Relaxed surfaces of LaVO4 (I41/amd)

Miller indices refer to the conventional cell with roughly a = 7.5 Å, c = 6.6 Å. A slab's termination, or an adsorbate's site, needn't be the most stable one. Unless it was free, the lattice is the bulk crystal's, which may come from another functional.

A (100) slab (4 La, 16 O and 4 V atoms), relaxed in r2SCAN:
24
Lattice="6.5431 0 0 0 7.468 0 0 0 22.0164" pbc="T T F"
O 0.284 1.867 7.901
O 6.26 5.601 7.901
O 4.593 0.546 9.054
V 5.712 1.867 9.124
O 4.593 3.188 9.054
O 1.95 4.28 9.054
V 0.831 5.601 9.124
O 1.95 6.922 9.054
La 2.404 1.867 9.202
La 4.139 5.601 9.202
O 0.256 1.867 10.494
O 6.287 5.601 10.494
O 3.016 1.867 11.523
O 3.527 5.601 11.523
La 0.868 1.867 12.814
La 5.676 5.601 12.814
V 4.103 1.867 12.892
V 2.44 5.601 12.892
O 5.222 0.546 12.963
O 5.222 3.188 12.963
O 1.321 4.28 12.963
O 1.321 6.922 12.963
O 2.988 1.867 14.116
O 3.555 5.601 14.116

A (100) slab with H added as an adsorbate (1 H, 4 La, 16 O and 4 V atoms, net moment 1 μB), relaxed in r2SCAN with the first 12 atoms held:
25
Lattice="6.5431 0 0 0 7.468 0 0 0 22.0164" pbc="T T F"
O 0.284 1.867 6.651
O 6.26 5.601 6.651
O 4.593 0.546 7.804
O 4.593 3.188 7.804
O 1.95 4.28 7.804
O 1.95 6.922 7.804
V 5.712 1.867 7.874
V 0.831 5.601 7.874
La 2.404 1.867 7.952
La 4.139 5.601 7.952
O 0.256 1.867 9.244
O 6.287 5.601 9.244
O 2.979 1.888 10.295
O 3.584 5.578 10.283
La 0.812 1.826 11.57
V 2.389 5.562 11.573
La 5.706 5.602 11.554
O 5.169 0.549 11.712
V 4.046 1.86 11.674
O 1.219 6.91 11.7
O 5.127 3.199 11.802
O 1.246 4.253 11.755
O 2.927 1.758 12.906
O 3.573 5.84 13.002
H 3.464 6.734 13.359

A (100) slab (4 La, 16 O and 4 V atoms), relaxed in HSE06+D4 with the first 12 atoms held:
24
Lattice="6.5431 0 0 0 7.468 0 0 0 22.0164" pbc="T T F"
O 0.284 1.867 6.651
O 6.26 5.601 6.651
O 4.593 0.546 7.804
O 4.593 3.188 7.804
O 1.95 4.28 7.804
O 1.95 6.922 7.804
V 5.712 1.867 7.874
V 0.831 5.601 7.874
La 2.404 1.867 7.952
La 4.139 5.601 7.952
O 0.256 1.867 9.244
O 6.287 5.601 9.244
O 3.019 1.867 10.251
O 3.524 5.601 10.251
La 0.876 1.867 11.532
La 5.667 5.601 11.532
V 4.113 1.867 11.605
V 2.43 5.601 11.605
O 5.223 0.553 11.672
O 5.223 3.181 11.672
O 1.32 4.287 11.672
O 1.32 6.915 11.672
O 3.012 1.867 12.819
O 3.531 5.601 12.819

A (100) slab with H added as an adsorbate (1 H, 4 La, 16 O and 4 V atoms, net moment 1 μB), relaxed in HSE06+D4 with the first 12 atoms held:
25
Lattice="6.5431 0 0 0 7.468 0 0 0 22.0164" pbc="T T F"
O 0.284 1.867 6.651
O 6.26 5.601 6.651
O 4.593 0.546 7.804
O 4.593 3.188 7.804
O 1.95 4.28 7.804
O 1.95 6.922 7.804
V 5.712 1.867 7.874
V 0.831 5.601 7.874
La 2.404 1.867 7.952
La 4.139 5.601 7.952
O 0.256 1.867 9.244
O 6.287 5.601 9.244
O 2.981 1.867 10.27
O 3.58 5.561 10.257
La 0.82 1.803 11.536
V 2.374 5.542 11.53
La 5.698 5.581 11.523
V 4.055 1.836 11.633
O 1.205 6.884 11.649
O 5.171 0.537 11.666
O 1.234 4.242 11.723
O 5.123 3.166 11.752
O 2.948 1.733 12.855
O 3.561 5.815 12.949
H 3.457 6.703 13.31
